Relaxed surfaces of MgZr2CN2 (R3m)

Miller indices refer to the conventional cell with roughly a = 3.3 Å, c = 23.9 Å. A slab's termination, or an adsorbate's site, needn't be the most stable one. Unless it was free, the lattice is the bulk crystal's, which may come from another functional.

A (01-15) slab (5 C, 5 Mg, 10 N and 10 Zr atoms), relaxed in r2SCAN with the first 8 atoms held:
30
Lattice="3.3072 0 0 1.6536 9.4641 0 0 0 25.9088" pbc="T T F"
N 1.654 0.842 10.989
Mg 1.654 7.122 12.446
N 3.307 5.733 12.741
Zr 1.654 4.068 12.874
Zr 1.654 0.714 13.126
C 3.307 2.515 13.072
N 1.654 8.862 13.463
Mg 3.307 5.677 14.919
Mg 3.307 0.452 7.78
N 3.307 8.61 7.923
Zr 1.654 6.984 8.116
C 3.307 5.453 8.166
Zr 1.654 3.713 8.334
N 3.307 2.355 8.4
Mg 3.307 8.562 10.063
N 1.654 7.174 10.264
C 1.654 3.935 10.523
Zr 3.307 5.503 10.475
Zr 3.307 2.156 10.695
N 1.654 4.292 15.102
Zr 3.307 2.681 15.404
C 1.654 1.082 15.519
Zr 1.654 8.732 15.618
N 3.307 7.412 15.896
N 3.307 2.823 17.563
Mg 1.654 4.226 17.636
Zr 1.654 1.181 17.743
C 1.654 9.147 17.93
Zr 3.307 7.267 18.016
N 1.654 6.088 18.291

A (11-20) slab (7 C, 7 Mg, 14 N and 14 Zr atoms), relaxed in r2SCAN:
42
Lattice="5.7282 0 0 1.9094 8.1721 0 0 0 24.9216" pbc="T T F"
Mg 2.311 6.31 7.549
N 7.368 8.161 7.533
Zr 3.701 1.042 7.614
C 1.863 2.589 7.562
Zr 5.734 3.894 7.675
N 3.995 5.156 7.719
Zr 0.826 1.025 9.007
N 2.806 0.072 9.104
C 4.756 2.494 9.054
Zr 2.855 3.807 9.053
N 6.7 5.107 9.12
Mg 4.875 6.238 9.224
N 5.669 0.039 10.791
Zr 3.755 0.999 10.822
C 1.895 2.54 10.832
N 3.864 5.172 10.848
Mg 1.972 6.199 10.82
Zr 5.741 3.756 10.857
N 2.848 0.03 12.461
Zr 0.91 1.005 12.461
C 4.774 2.505 12.461
Zr 2.854 3.766 12.461
N 6.677 5.106 12.461
Mg 4.781 6.186 12.461
N 5.669 0.039 14.131
Zr 3.755 0.999 14.1
C 1.895 2.54 14.09
Zr 5.741 3.756 14.065
N 3.864 5.172 14.073
Mg 1.972 6.199 14.102
Mg 4.875 6.238 15.698
N 2.806 0.072 15.817
N 6.7 5.107 15.802
Zr 0.826 1.025 15.914
C 4.756 2.494 15.867
Zr 2.855 3.807 15.869
Zr 5.734 3.894 17.246
N 3.995 5.156 17.203
Zr 3.701 1.042 17.308
C 1.863 2.589 17.36
Mg 2.311 6.31 17.373
N 7.368 8.161 17.388

A (01-15) slab (10 C, 10 Mg, 20 N and 20 Zr atoms), relaxed in r2SCAN with the first 24 atoms held:
60
Lattice="6.6144 0 0 1.6536 9.4641 0 0 0 27.3656" pbc="T T F"
Mg 1.654 4.881 11.43
Mg 4.961 4.881 11.43
N 3.307 3.492 11.725
N 6.614 3.492 11.725
Zr 1.654 1.827 11.857
Zr 4.961 1.827 11.857
C 3.307 0.274 12.056
C 6.614 0.274 12.056
Zr 3.307 7.937 12.109
Zr 6.614 7.937 12.109
N 1.654 6.621 12.446
N 4.961 6.621 12.446
Mg 3.307 3.436 13.903
Mg 6.614 3.436 13.903
N 1.654 2.048 14.198
N 4.961 2.048 14.198
Zr 3.307 0.382 14.33
Zr 6.614 0.382 14.33
C 3.307 8.294 14.529
C 6.614 8.294 14.529
Zr 1.654 6.492 14.582
Zr 4.961 6.492 14.582
N 3.307 5.176 14.919
N 6.614 5.176 14.919
N 1.654 1.674 8.475
Mg 3.308 6.21 9.192
Mg 6.614 6.217 9.194
N 1.652 4.909 9.321
N 4.962 4.883 9.329
Zr 3.302 3.273 9.483
Zr 6.619 3.275 9.483
C 4.961 1.724 9.606
Zr 3.304 0.043 9.745
Zr 6.618 0.042 9.745
C 1.654 1.707 9.805
N 3.308 8.092 9.888
N 6.614 8.114 9.874
Mg 1.663 1.981 16.396
Mg 4.951 1.972 16.416
N 3.308 0.583 16.646
N 6.614 0.588 16.657
Zr 3.311 8.447 16.839
Zr 6.612 8.436 16.821
Zr 3.307 5.066 17.028
C 1.651 6.823 17.007
C 4.962 6.825 17.008
Zr 6.615 5.046 17.069
N 1.669 3.71 17.416
N 4.946 3.71 17.414
Mg 3.308 0.549 19.045
Mg 6.614 0.522 18.98
N 6.619 8.54 19.049
N 3.307 8.546 19.051
Zr 1.637 6.974 19.196
Zr 4.974 6.976 19.197
C 3.31 5.355 19.411
C 6.615 5.36 19.445
Zr 1.759 3.712 19.47
Zr 4.856 3.71 19.469
N 3.308 2.413 19.811

A (0 2 -2 13) slab (9 C, 9 Mg, 18 N and 18 Zr atoms), relaxed in r2SCAN with the first 18 atoms held:
54
Lattice="3.3072 0 0 1.6536 20.5224 0 0 0 24.347" pbc="T T F"
Zr 3.307 14.983 10.922
Mg 1.654 0.904 11.019
N 1.654 13.636 11.097
C 1.654 16.778 11.086
Zr 3.307 18.343 11.076
N 1.654 20.013 11.144
Zr 3.307 3.856 12.062
N 1.654 2.509 12.238
C 1.654 5.651 12.226
Zr 3.307 7.216 12.216
Mg 3.307 10.299 12.16
N 1.654 8.886 12.285
Zr 1.654 13.251 13.203
Mg 1.654 19.694 13.3
N 3.307 11.904 13.378
C 3.307 15.046 13.367
Zr 1.654 16.611 13.357
N 3.307 18.281 13.425
Zr 3.307 7.399 7.638
N 1.654 6.137 7.681
C 1.654 9.199 7.727
Zr 3.307 10.688 7.849
N 1.654 12.348 7.851
Mg 3.307 13.635 7.851
N 3.307 15.452 8.717
Zr 1.654 16.804 8.809
C 3.307 18.538 8.828
N 1.654 1.169 8.91
Mg 3.307 2.51 8.883
Zr 1.654 20.083 8.95
Zr 1.654 5.561 9.706
N 3.307 4.22 9.895
C 3.307 7.388 9.89
Zr 1.654 8.914 9.999
N 3.307 10.617 10.001
Mg 1.654 12.012 9.967
Zr 1.654 2.116 14.374
N 3.307 0.782 14.471
C 3.307 3.94 14.482
Zr 1.654 5.49 14.483
N 3.307 7.205 14.502
Mg 1.654 8.631 14.484
Zr 3.307 11.508 15.452
N 1.654 16.514 15.549
N 1.654 10.262 15.622
C 1.654 13.364 15.567
Zr 3.307 14.896 15.569
Mg 3.307 17.945 15.729
Zr 3.307 0.372 16.561
Mg 3.307 6.773 16.603
C 1.654 2.302 16.701
Zr 3.307 3.748 16.704
N 1.654 5.549 16.715
N 3.307 19.698 16.671

A (01-18) slab (5 C, 5 Mg, 10 N and 10 Zr atoms), relaxed in r2SCAN with the first 10 atoms held:
30
Lattice="3.3072 0 0 0 11.1856 0 0 0 24.1243" pbc="T T F"
N 0 9.74 10.327
Mg 1.654 11.159 10.347
N 1.654 1.446 11.723
Zr 0 2.804 11.685
C 1.654 4.573 12.031
Zr 0 6.131 12.181
N 1.654 7.785 12.42
Mg 0 9.204 12.439
Zr 1.654 0.848 13.778
N 0 10.676 13.815
N 1.654 5.508 7.568
Zr 0 6.768 7.647
C 1.654 8.541 7.918
Zr 0 10.016 8.169
N 1.654 0.473 8.294
Mg 0 1.785 8.383
Zr 1.654 4.738 9.521
N 0 3.384 9.583
C 0 6.536 9.893
Zr 1.654 8.054 10.147
C 0 2.628 14.101
Zr 1.654 4.186 14.258
N 0 5.879 14.464
Mg 1.654 7.317 14.588
Zr 0 10.077 15.839
N 1.654 8.83 15.884
C 1.654 0.767 16.155
Zr 0 2.214 16.289
N 1.654 4.001 16.49
Mg 0 5.23 16.505
